Relaxed structures: amorphous SiO2/HfO2 with an oxide layer of 50% Ga and 50% P

Each slab has the added oxide between SiO2 below and HfO2 above. Learned potentials melted, quenched and relaxed it. DFT then relaxed only its middle, for up to 12 steps.

A slab (Ga4Hf24O112P4Si24), relaxed in r2SCAN:
168
Lattice="10.5 0 0 0 10.5 0 0 0 30" pbc="T T F"
O 2.688 8.373 5.469
O 5.634 8.903 5.509
O 8.114 7.74 5.566
O 8.917 5.226 5.801
O 0.233 7.231 5.791
O 9.83 2.774 6.014
O 2.514 5.866 6.139
O 7.098 3.295 6.218
Si 9.237 6.753 6.229
Si 4.132 8.754 6.171
O 1.936 1.716 6.29
Si 1.753 7.309 6.316
Si 7.04 8.724 6.313
O 4.581 2.198 6.479
Si 8.638 3.799 6.515
O 4.945 4.82 6.46
O 7.721 10.191 6.532
Si 0.407 1.832 6.841
O 3.812 10.216 6.779
O 10.269 0.332 6.885
Si 5.612 3.394 6.883
Si 3.354 1.25 6.99
Si 3.883 5.871 7.034
O 4.424 7.41 7.059
Si 8.854 0.055 7.645
O 6.888 8.104 7.835
O 9.16 6.843 7.852
O 1.863 7.658 7.936
O 8.757 3.938 8.142
O 0.353 2.418 8.379
O 8.46 1.379 8.495
O 5.71 3.415 8.487
O 3.043 1.366 8.559
O 3.432 5.638 8.589
Si 8.254 7.881 8.706
O 9.001 9.326 8.689
Si 9.342 2.672 8.973
Si 2.546 6.866 9.214
Si 5.571 3.593 10.047
O 3.738 7.71 9.984
Si 3.033 1.93 10.123
O 7.733 7.343 10.125
O 6.132 5.096 10.202
O 1.394 6.701 10.335
O 4.022 3.204 10.357
O 9.515 2.833 10.556
O 1.61 2.441 10.688
O 6.497 2.588 10.908
Si 6.921 6.23 11.005
O 3.435 0.733 11.159
Si 0.221 2.188 11.461
Si 4.308 7.72 11.508
O 10.479 0.561 11.553
O 8.162 5.566 11.822
O 5.676 6.882 11.842
O 4.843 9.2 11.839
Si 1.409 7.154 11.909
O 0.814 8.65 12.246
Si 4.312 0.112 12.372
O 2.985 7.2 12.371
Si 6.427 2.42 12.533
O 0.37 6.074 12.552
O 5.446 1.147 12.84
Si 0.224 10.062 12.774
O 0.191 2.808 12.937
Si 9.295 5.886 12.927
O 5.799 3.822 13.072
O 7.852 2.084 13.154
O 8.876 7.391 13.407
O 9.25 9.78 13.53
O 3.487 10.153 13.716
O 1.076 0.311 13.935
Ga 9.191 2.989 13.919
O 9.068 4.834 14.103
P 8.963 8.543 14.41
Ga 5.3 4.609 14.581
O 3.596 5.267 14.633
Si 2.471 0.347 14.752
O 3.324 1.831 14.982
O 7.673 8.516 15.176
O 10.163 8.398 15.37
O 6.503 5.6 15.61
O 8.76 2.934 15.746
O 5.329 3.1 15.772
O 1.562 6.166 15.772
O 5.314 0.6 16.006
P 3.037 5.769 15.979
P 4.426 1.946 16.075
Ga 7.898 4.488 16.102
O 2.213 0.005 16.289
O 7.865 0.469 16.258
O 8.917 5.93 16.588
O 3.937 6.877 16.564
Hf 0.05 7.047 16.811
P 6.544 0.127 16.901
Hf 7.278 7.31 16.922
O 3.15 4.671 17.07
O 0.051 1.73 17.164
O 6.33 9.182 17.291
O 3.808 1.952 17.46
Hf 8.685 1.955 17.577
Hf 1.802 1.405 17.788
O 7.298 3.646 17.758
O 6.568 1.018 18.182
O 8.806 7.73 18.195
Hf 4.485 5.76 18.324
O 1.149 7.385 18.309
O 6.33 6.458 18.378
O 1.685 3.075 19.087
O 1.569 0.067 19.221
O 8.883 0.282 19.18
O 9.091 3.126 19.335
O 3.47 6.759 19.498
O 4.92 4.062 19.551
O 5.097 9.971 19.717
Hf 7.052 3.678 19.752
Hf 6.959 10.476 20.02
O 10.303 5.68 20.125
Hf 1.574 6.936 20.157
Hf 8.791 7.072 20.171
Ga 3.328 3.504 20.34
Hf 0.236 3.573 20.396
Hf 3.362 10.329 20.363
Hf 10.349 10.383 20.442
O 10.354 8.331 20.545
O 7.072 1.835 20.749
O 7.623 5.303 20.698
O 3.085 1.736 20.805
O 2.144 4.924 20.817
O 7.614 8.719 20.772
O 2.372 8.716 20.884
O 0.216 1.699 21.059
O 3.728 3.459 22.427
O 8.979 3.451 22.429
O 3.735 6.951 22.427
O 8.983 6.954 22.426
O 3.733 10.449 22.429
O 8.982 10.451 22.428
O 1.203 3.452 22.624
O 6.454 3.452 22.623
O 1.209 6.954 22.618
O 6.458 6.953 22.626
O 1.207 10.453 22.624
O 6.457 10.451 22.62
Hf 2.319 1.703 22.913
Hf 7.571 1.702 22.913
Hf 2.322 5.203 22.911
Hf 7.57 5.202 22.912
Hf 2.326 8.703 22.912
Hf 7.575 8.702 22.913
Hf 4.983 3.453 24.01
Hf 10.233 3.451 24.012
Hf 4.987 6.952 24.012
Hf 10.24 6.952 24.008
Hf 10.237 10.45 24.012
Hf 4.99 10.45 24.011
O 0.883 1.701 24.44
O 3.693 1.708 24.381
O 6.133 1.701 24.436
O 8.942 1.703 24.385
O 0.884 5.203 24.434
O 3.69 5.205 24.387
O 6.132 5.201 24.437
O 8.943 5.205 24.383
O 0.89 8.701 24.435
O 3.699 8.701 24.387
O 6.14 8.704 24.438
O 8.949 8.704 24.386

A slab (Ga4Hf24O112P4Si24), relaxed in r2SCAN:
168
Lattice="10.5 0 0 0 10.5 0 0 0 30" pbc="T T F"
O 8.064 9.692 5.426
O 6.904 7.275 5.668
O 8.141 2.042 5.867
O 1.685 6.778 5.937
O 9.667 7.594 5.942
O 1.143 9.414 5.931
O 4.306 6.373 6.064
Si 8.178 8.204 6.131
O 1.596 1.596 6.245
O 2.412 4.269 6.305
Si 8.206 0.493 6.421
Si 0.683 7.931 6.465
O 10.346 3.455 6.62
Si 2.838 5.842 6.591
Si 5.647 7.048 6.72
Si 0.858 0.258 6.813
O 9.749 0.4 6.935
Si 1.409 3.101 6.878
Si 8.802 3.103 6.944
O 8.108 4.556 7.119
O 5.395 8.51 7.449
O 6.993 0.261 7.516
O 7.948 8.412 7.752
O 6.148 6.028 7.868
O 0.767 7.976 8.095
O 2.857 6.079 8.185
Si 6.639 9.309 8.184
O 8.52 2.298 8.341
O 1.36 10.481 8.336
Si 7.375 5.182 8.436
O 1.627 2.932 8.465
Si 0.899 9.18 9.186
O 8.539 5.872 9.334
O 6.852 3.969 9.37
O 4.143 4.454 9.571
Si 3.442 5.882 9.646
Si 7.967 2.789 9.768
O 6.666 9.599 9.822
Si 1.401 2.285 9.997
O 2.121 8.739 10.089
O 10.15 9.383 10.129
O 4.242 7.202 10.242
O 2.601 1.275 10.342
O 0.049 1.434 10.409
O 7.115 1.624 10.393
O 2.121 5.905 10.546
Ga 5.106 3.611 10.781
O 8.857 3.682 10.781
Si 8.861 5.335 10.849
Si 7.14 0.124 11.038
Si 3.376 8.38 10.982
O 1.391 3.493 11.098
O 4.149 9.793 11.144
Si 10.194 0.056 11.271
O 4.787 1.996 11.389
Si 3.679 0.839 11.472
Si 1.266 5.027 11.547
O 10.291 5.67 11.461
O 8.631 0.036 11.634
O 7.763 6.078 11.745
O 5.416 4.856 12
O 6.317 0.156 12.447
O 2.71 7.845 12.409
O 0.633 10.225 12.531
Si 6.444 5.88 12.636
O 5.755 7.386 12.872
O 3.111 0.764 12.986
O 1.861 5.329 13.034
Si 2.532 6.682 13.585
Si 6.805 0.839 13.858
O 6.98 2.425 13.926
O 6.867 5.271 14.069
Hf 1.839 9.667 14.092
O 3.999 6.381 14.258
P 4.985 7.644 14.25
O 4.128 8.869 14.283
O 8.045 10.488 14.42
Ga 3.638 1.586 14.627
O 4.271 3.228 14.653
O 1.641 7.496 14.656
Ga 5.995 3.732 14.818
O 5.488 0.581 14.944
O 6.027 7.524 15.33
O 0.146 9.334 15.33
O 2.411 0.491 15.365
O 9.149 6.39 15.639
Ga 7.365 6.208 15.76
Hf 9.03 10.354 16.099
Hf 0.193 7.387 16.239
O 10.269 1.445 16.425
O 6.445 4.672 16.416
P 5.717 0.514 16.539
O 7.178 0.833 16.79
O 1.262 5.462 16.985
O 5.417 9.601 17.003
O 4.698 1.474 17.117
O 8.856 8.614 17.083
O 3.757 5.224 17.365
O 7.04 6.94 17.635
P 10.464 1.423 17.94
P 2.376 5.114 17.941
O 0.743 7.857 18.052
Hf 5.732 5.354 18.214
O 9.338 0.42 18.39
O 1.257 0.734 18.403
Si 8.097 7.923 18.358
O 10.266 2.809 18.529
O 2.276 3.673 18.629
O 5.241 3.417 18.73
O 4.689 7.268 18.697
Hf 5.224 9.135 18.985
Hf 3.853 1.999 19.103
O 2.243 6.012 19.247
O 7.35 9.179 19.24
O 3.694 10.437 19.258
O 9.035 7.142 19.36
O 7.187 4.89 19.46
Hf 0.447 7.198 19.865
O 7.721 1.742 20.244
Hf 0.841 3.284 20.216
Hf 8.674 0.11 20.322
Hf 6.518 3.296 20.325
Hf 1.709 10.376 20.313
Hf 3.722 6.928 20.44
O 2.215 8.403 20.374
O 2.354 1.888 20.486
O 10.303 9.147 20.637
O 5.016 1.874 20.711
O 0.154 5.135 20.654
O 4.761 5.259 20.732
O 10.345 1.44 20.764
O 4.907 8.556 20.842
O 1.172 3.461 22.386
O 6.428 3.458 22.394
O 1.177 6.957 22.386
O 6.427 6.951 22.391
O 1.172 10.454 22.385
O 6.422 10.46 22.393
O 3.898 3.457 22.579
O 9.148 3.461 22.59
O 3.9 6.957 22.587
O 9.149 6.96 22.582
O 3.896 10.46 22.588
O 9.142 10.457 22.577
Hf 5.013 1.709 22.877
Hf 10.258 1.707 22.866
Hf 5.014 5.206 22.874
Hf 10.263 5.211 22.871
Hf 5.01 8.708 22.874
Hf 10.262 8.711 22.867
Hf 2.424 3.456 23.97
Hf 7.676 3.458 23.98
Hf 2.424 6.956 23.973
Hf 7.678 6.957 23.975
Hf 2.421 10.457 23.972
Hf 7.676 10.456 23.974
O 1.125 1.707 24.338
O 1.127 5.212 24.348
O 1.129 8.709 24.343
O 6.381 8.707 24.344
O 3.567 1.712 24.398
O 6.378 1.711 24.353
O 8.82 1.703 24.394
O 3.569 5.203 24.393
O 6.379 5.207 24.352
O 8.822 5.212 24.399
O 3.57 8.706 24.398
O 8.823 8.71 24.395

A slab (Ga4Hf24O112P4Si24), relaxed in r2SCAN:
168
Lattice="10.5 0 0 0 10.5 0 0 0 30" pbc="T T F"
O 3.106 8.949 5.453
O 0.48 10.253 5.482
O 5.95 8.423 5.604
O 4.925 0.256 5.934
O 8.492 9.428 6.041
Si 4.584 9.181 6.131
O 8.967 1.576 6.182
Si 1.683 9.349 6.176
O 7.892 6.78 6.279
Si 9.61 0.079 6.361
Si 7.364 8.308 6.448
O 0.907 7.991 6.569
O 6.48 2.259 6.697
O 8.209 4.13 6.873
O 10.202 5.732 6.992
Si 5.309 1.259 7.138
Si 8.014 2.541 7.104
Si 8.597 5.654 7.223
O 3.987 2.076 7.506
O 2.145 10.183 7.488
Si 0.682 6.831 7.648
O 4.511 8.769 7.725
O 10.131 0.107 7.918
O 2.105 6.207 8.02
O 7.072 8.589 8.032
O 5.833 0.377 8.4
Si 1.116 0.447 8.481
O 1.533 2.036 8.466
O 8.243 2.182 8.676
Si 3.064 2.583 8.704
Si 5.747 9.278 8.67
O 3.358 4.165 8.772
O 8.265 6.064 8.773
O 0.012 7.313 9.053
Si 2.675 5.5 9.339
Si 9.213 6.783 9.893
O 1.314 10.361 9.942
O 3.608 1.923 10.069
O 3.6 6.524 10.203
O 5.471 8.96 10.201
Si 8.359 1.952 10.262
O 1.541 4.969 10.39
O 9.139 0.592 10.7
O 9.237 3.175 10.846
O 8.768 8.043 10.805
O 6.923 1.869 11.024
O 9.335 5.673 11.051
O 1.971 8.291 11.359
Si 1.711 9.887 11.413
Si 3.117 7.182 11.628
Si 3.378 1.899 11.661
Si 5.527 8.869 11.814
Si 9.447 4.35 11.92
O 2.861 0.387 11.985
Si 1.798 4.603 11.967
O 2.431 3.13 12.09
Si 9.519 0.214 12.242
O 6.674 7.873 12.273
Si 6.143 1.421 12.382
O 4.74 2.183 12.447
O 4.23 8.078 12.364
Si 8.261 8.076 12.369
O 0.472 10.083 12.399
O 5.79 10.341 12.4
O 2.634 5.899 12.534
O 0.368 4.439 12.682
O 8.525 9.607 12.864
O 9.492 1.589 13.09
O 8.409 4.051 13.196
O 8.718 6.947 13.41
O 6.988 1.883 13.683
Si 8.452 2.518 13.919
O 5.775 5.623 13.978
Ga 7.513 5.871 14.272
O 3.711 4.018 14.892
Ga 4.504 5.766 15.218
O 9.026 2.575 15.399
O 1.996 2.28 15.683
O 2.829 6.314 15.811
O 4.489 1.833 15.857
P 3.344 2.977 15.919
O 8.088 5.557 15.933
O 6.778 0.946 16.276
O 5.45 7.059 16.278
Hf 0.098 2.134 16.54
O 0.513 6.95 16.52
O 9.905 0.111 16.628
O 7.184 8.789 16.627
Ga 9.65 5.717 16.753
P 5.71 1.818 16.902
P 2.013 6.983 16.914
Ga 8.072 10.354 16.999
O 6.216 3.244 17.079
O 10.485 4.088 17.11
O 2.474 8.426 17.141
O 3.434 3.527 17.318
P 6.172 7.876 17.323
O 5.137 1.127 18.157
O 2.142 6.199 18.277
O 6.946 6.973 18.327
O 5.17 8.632 18.253
O 10.348 1.921 18.518
O 8.879 5.576 18.533
O 1.901 0.486 18.553
Hf 6.834 4.642 18.594
O 4.992 5.631 18.683
Hf 10.489 9.952 18.667
O 8.462 0.111 18.758
Hf 3.234 9.445 18.894
O 9.565 8.23 18.985
Hf 10.161 4.087 19.23
Hf 3.624 4.209 19.23
O 8.192 3.235 19.289
O 1.631 3.701 19.258
O 1.444 8.698 19.547
O 5.547 3.389 19.605
Hf 8.519 7.056 20.102
Hf 5.138 1.541 20.238
Hf 8.726 1.526 20.201
Hf 1.539 1.856 20.181
Hf 1.811 6.88 20.244
Hf 5.42 7.073 20.174
O 3.617 7.977 20.254
O 3.645 0.123 20.534
O 3.401 2.631 20.511
O 6.972 5.541 20.536
O 10.443 0.263 20.581
O 10.496 5.796 20.554
O 6.968 8.183 20.61
O 6.911 0.752 20.723
O 3.33 5.538 20.718
O 10.325 2.847 20.83
O 1.692 1.484 22.308
O 5.193 1.484 22.312
O 8.693 1.485 22.311
O 1.694 6.736 22.317
O 5.193 6.732 22.315
O 8.697 6.736 22.314
O 1.697 4.209 22.507
O 5.196 4.205 22.508
O 8.696 4.209 22.512
O 1.696 9.457 22.51
O 5.197 9.456 22.506
O 8.695 9.457 22.508
Hf 3.447 0.07 22.792
Hf 6.947 0.072 22.795
Hf 10.445 0.072 22.793
Hf 3.446 5.323 22.797
Hf 6.946 5.321 22.796
Hf 10.446 5.324 22.799
Hf 1.696 2.734 23.894
Hf 5.195 2.733 23.898
Hf 8.696 2.734 23.898
Hf 1.695 7.986 23.902
Hf 5.195 7.985 23.898
Hf 8.695 7.985 23.899
O 3.445 1.438 24.262
O 6.946 1.438 24.269
O 10.445 1.439 24.265
O 3.445 3.88 24.322
O 6.944 3.879 24.323
O 10.448 3.879 24.322
O 3.447 6.689 24.27
O 6.946 6.689 24.268
O 10.445 6.69 24.273
O 3.447 9.131 24.322
O 6.944 9.13 24.323
O 10.445 9.133 24.321

A slab (Ga4Hf24O112P4Si24), relaxed in r2SCAN:
168
Lattice="10.5 0 0 0 10.5 0 0 0 30" pbc="T T F"
O 5.563 3.87 5.466
O 8.309 4.967 5.48
O 2.836 3.386 5.7
O 0.028 6.51 5.74
O 0.514 9.245 5.856
O 0.252 3.848 5.963
O 1.137 1.319 6.158
Si 7.028 4.199 6.168
Si 9.777 5.136 6.202
Si 4.324 3.213 6.342
O 6.629 0.207 6.36
O 9.182 0.542 6.379
O 7.637 2.713 6.376
Si 1.472 2.885 6.437
O 4.456 1.588 6.471
O 4.326 9.26 6.519
Si 0.607 7.782 6.57
Si 0.201 0.11 6.691
Si 5.103 0.162 6.912
Si 7.81 1.194 6.876
O 2.194 7.564 6.888
O 6.644 5.121 7.463
Si 3.623 8.075 7.459
O 4.559 6.758 7.672
O 4.365 4.037 7.765
O 9.522 5.233 7.789
O 10.154 7.907 7.893
O 1.792 2.909 8.028
Si 5.218 5.362 8.231
O 0.399 10.289 8.312
O 5.194 0.178 8.52
O 7.838 1.337 8.478
O 3.38 8.829 8.884
Si 10.381 8.952 9.125
Si 9.633 4.613 9.293
O 3.44 1.932 9.608
O 8.404 3.56 9.594
Si 1.986 2.963 9.659
O 0.554 4.074 9.735
Si 4.831 1.203 9.751
Si 7.632 2.171 9.802
O 5.529 5.724 9.796
O 9.039 9.336 9.946
O 6.034 2.315 10.008
O 0.973 8.409 10.142
Si 2.56 8.184 10.159
O 9.203 5.826 10.341
O 2.751 6.591 10.354
O 1.153 1.769 10.452
O 2.788 4.003 10.729
O 5.016 0.185 11.034
O 8.271 1.255 11.012
Si 8.924 10.3 11.247
Si 5.589 6.395 11.28
Si 2.885 5.406 11.474
O 5.438 8.029 11.474
O 3.042 8.945 11.493
Si 8.585 5.615 11.795
Si 4.569 9.373 11.818
Si 0.921 1.234 11.905
O 7.06 6.113 11.924
O 10.429 10.459 11.857
O 4.391 5.665 12.121
O 8.622 4.07 12.329
O 8.159 9.478 12.415
O 2.259 0.815 12.706
O 0.187 2.355 12.822
O 1.85 5.557 12.757
O 9.555 6.521 12.839
Ga 9.074 8.26 13.283
Si 9.474 3.195 13.374
O 4.434 9.891 13.397
Si 3.24 0.382 13.875
O 8.502 2.099 14.194
O 0.275 8.648 14.217
Hf 0.636 5.773 14.27
O 10.027 4.219 14.464
O 6.254 3.057 14.619
O 7.838 7.723 14.55
O 3.631 1.678 14.729
O 2.345 9.931 14.962
P 7.384 2.209 15.231
P 1.372 8.795 15.255
Ga 4.601 2.966 15.428
O 2.114 7.43 15.365
O 6.855 0.826 15.717
O 1.69 4.913 15.796
O 9.811 6.674 15.778
P 8.358 7.064 15.807
O 4.465 4.805 15.971
O 7.5 5.835 16.186
O 7.806 2.82 16.605
Hf 2.91 5.941 16.734
O 0.846 9.083 16.693
Ga 5.854 5.711 16.822
O 8.086 8.142 16.904
O 4.853 2.355 17.211
O 4.745 7.201 17.179
Ga 6.616 1.596 17.471
O 3.107 4.801 18.52
O 5.864 4.934 18.53
O 2.446 7.254 18.507
Hf 0.991 8.732 18.632
O 6.612 10.363 18.572
Hf 8.081 8.872 18.668
O 2.969 9.767 18.683
O 9.755 10.14 18.704
Hf 4.466 8.293 18.822
O 9.82 7.559 18.892
O 2.446 2.299 19.038
Hf 4.533 3.291 18.975
O 6.447 2.424 19.186
O 10.38 2.495 19.27
O 6.484 7.674 19.256
P 1.24 2.74 19.881
Hf 2.706 5.834 20.223
Hf 6.193 5.884 20.235
Hf 2.966 0.402 20.328
O 4.341 6.999 20.344
Hf 9.916 0.697 20.352
Hf 6.265 0.82 20.362
O 4.439 1.766 20.47
O 8.155 5.626 20.547
O 1.392 4.095 20.602
O 1.11 9.658 20.6
O 1.078 6.832 20.748
O 4.684 9.697 20.67
O 8.149 1.239 20.799
O 4.638 4.45 20.778
Hf 9.598 6.966 20.763
O 8.458 8.81 20.8
O 1.268 1.659 21.022
O 2.908 0.185 22.418
O 6.412 0.182 22.417
O 9.911 0.186 22.418
O 2.917 5.435 22.431
O 6.415 5.434 22.431
O 9.918 5.44 22.437
O 2.912 2.908 22.622
O 6.415 2.908 22.619
O 9.914 2.912 22.626
O 2.916 8.155 22.614
O 6.414 8.153 22.615
O 9.915 8.158 22.623
Hf 1.165 4.026 22.918
Hf 4.664 4.023 22.911
Hf 8.164 4.026 22.916
Hf 1.166 9.274 22.899
Hf 4.665 9.272 22.897
Hf 8.163 9.271 22.901
Hf 2.911 1.433 24.005
Hf 6.412 1.433 24.004
Hf 9.911 1.433 24.007
Hf 2.917 6.689 24.012
Hf 6.415 6.687 24.014
Hf 9.917 6.69 24.019
O 1.159 0.139 24.374
O 4.662 0.14 24.369
O 8.161 0.139 24.374
O 1.162 2.58 24.44
O 4.662 2.581 24.435
O 8.161 2.581 24.438
O 1.172 5.393 24.394
O 4.667 5.392 24.386
O 8.165 5.392 24.391
O 1.169 7.836 24.433
O 4.666 7.837 24.433
O 8.163 7.835 24.435

A slab (Ga4Hf24O112P4Si24), relaxed in r2SCAN:
168
Lattice="10.5 0 0 0 10.5 0 0 0 30" pbc="T T F"
O 8.124 0.929 5.473
O 7.974 6.078 5.617
O 0.269 1.223 5.745
O 9.106 3.44 5.673
O 7.489 8.835 5.69
O 5.513 0.102 5.786
Si 9.298 1.867 6.111
Si 7.098 10.354 6.134
O 2.879 0.58 6.285
O 4.642 2.486 6.378
Si 8.251 4.642 6.395
O 5.643 7.14 6.41
Si 7.268 7.373 6.37
O 1.047 9.253 6.549
O 6.774 4.021 6.595
O 4.247 4.987 6.632
Si 1.318 0.357 6.665
Si 4.408 0.924 6.669
O 2.831 7.26 6.729
Si 5.257 3.793 7.064
Si 4.265 6.544 7.052
Si 1.547 7.996 7.456
O 7.22 0.104 7.746
O 9.171 1.807 7.731
O 0.276 7.023 7.738
O 9.016 5.047 7.784
O 8.074 7.434 7.804
O 1.049 0.831 8.202
O 4.71 0.629 8.259
Si 9.333 6.546 8.358
O 5.75 8.758 8.563
O 5.366 3.629 8.677
O 4.401 6.579 8.674
Si 6.03 10.327 8.8
Si 10.263 1.562 8.883
O 2.059 8.61 8.863
O 2.837 3.448 9.236
Si 5.213 7.627 9.581
O 0.227 2.879 9.675
O 9.582 0.435 9.841
Si 4.334 3.672 9.916
O 9.435 6.547 9.98
O 6.339 0.358 10.265
O 6.479 6.963 10.306
Si 1.669 3.155 10.363
Si 2.562 8.511 10.378
O 4.168 8.354 10.579
O 4.332 5.056 10.797
O 1.931 7.126 10.904
O 4.617 2.539 11.051
O 2.122 9.867 11.085
O 1.4 4.489 11.225
O 10.114 8.736 11.215
O 8.033 2.24 11.345
Si 9.56 10.248 11.303
O 2.033 1.951 11.38
Si 9.601 7.237 11.453
Si 7.08 0.939 11.569
O 7.637 5.01 11.765
Si 6.94 6.469 11.777
Si 1.639 5.923 11.912
O 8.095 10.251 11.993
Si 1.651 0.528 12.095
O 0.031 0.62 12.23
O 8.188 7.388 12.245
Si 4.46 5.37 12.408
O 0.1 6.313 12.399
Hf 8.731 3.603 12.519
O 6.039 1.337 12.745
Si 4.886 2.506 12.685
O 5.573 6.533 12.66
O 2.942 5.776 12.897
O 5.159 4.074 13.043
O 2.151 0.131 13.538
O 3.856 2.196 13.833
O 10.418 3.316 13.792
O 7.588 3.273 14.007
Ga 2.784 1.202 14.809
O 9.517 1.406 15.18
P 0.009 2.625 15.167
Ga 7.972 2.391 15.465
O 1.414 2.219 15.575
O 3.508 0.051 16.03
O 6.511 7.354 15.98
O 0.551 6.534 16.207
O 9.909 3.556 16.259
O 8.058 5.479 16.446
O 2.683 5.243 16.522
O 5.666 4.969 16.728
P 6.665 6.09 16.793
O 5.603 1.18 17.021
P 1.847 6.386 17.038
Ga 9.428 6.597 16.964
P 4.579 0.075 17.098
O 7.504 2.668 17.134
O 5.274 9.225 17.15
O 3.678 2.719 17.261
O 2.392 7.803 17.255
O 8.874 8.3 17.364
Ga 6.957 8.603 17.476
Hf 5.547 3.203 17.896
Hf 9.003 3.593 18.243
Hf 2.408 3.743 18.239
O 6.731 6.76 18.291
O 3.746 0.094 18.471
O 9.538 5.598 18.536
O 1.56 5.798 18.497
O 0.467 3.063 18.731
O 7.544 9.899 18.79
O 0.52 10.454 18.763
O 7.212 4.241 19.009
O 4.124 4.474 19.012
Hf 2.341 9.023 18.972
Hf 9.46 9.073 19.235
O 5.674 2.06 19.637
O 0.73 8.007 19.607
O 8.905 2.081 19.659
O 3.648 7.81 19.732
O 2.422 2.304 19.949
Hf 0.45 1.448 20.053
Hf 7.543 5.867 20.145
Hf 7.304 0.822 20.214
Hf 0.25 6.128 20.201
O 8.872 7.455 20.248
Hf 3.975 1.066 20.337
Hf 3.855 5.983 20.313
O 2.334 10.257 20.699
O 9.211 4.88 20.829
O 2.048 5.192 20.81
O 5.699 5.461 20.849
O 5.616 10.335 20.833
O 9.18 10.359 20.778
O 0.409 1.024 22.413
O 3.909 1.031 22.41
O 7.409 1.031 22.412
O 0.413 6.274 22.417
O 3.91 6.282 22.415
O 7.409 6.283 22.417
O 0.412 3.748 22.608
O 3.91 3.756 22.61
O 7.413 3.757 22.605
O 0.41 8.998 22.598
O 3.911 9.004 22.612
O 7.409 9.005 22.61
Hf 2.16 4.869 22.9
Hf 5.662 4.873 22.895
Hf 9.164 4.871 22.899
Hf 2.159 10.118 22.891
Hf 5.66 10.121 22.897
Hf 9.161 10.12 22.893
Hf 0.41 2.28 23.998
Hf 3.909 2.283 23.996
Hf 7.41 2.287 23.994
Hf 0.41 7.535 23.997
Hf 3.909 7.533 24.001
Hf 7.41 7.536 24.002
O 2.159 0.988 24.363
O 5.657 0.993 24.367
O 9.159 0.99 24.365
O 2.158 3.43 24.428
O 5.663 3.433 24.42
O 9.161 3.432 24.425
O 2.163 6.24 24.371
O 5.658 6.242 24.369
O 9.161 6.242 24.37
O 2.155 8.682 24.423
O 5.66 8.684 24.429
O 9.164 8.685 24.421
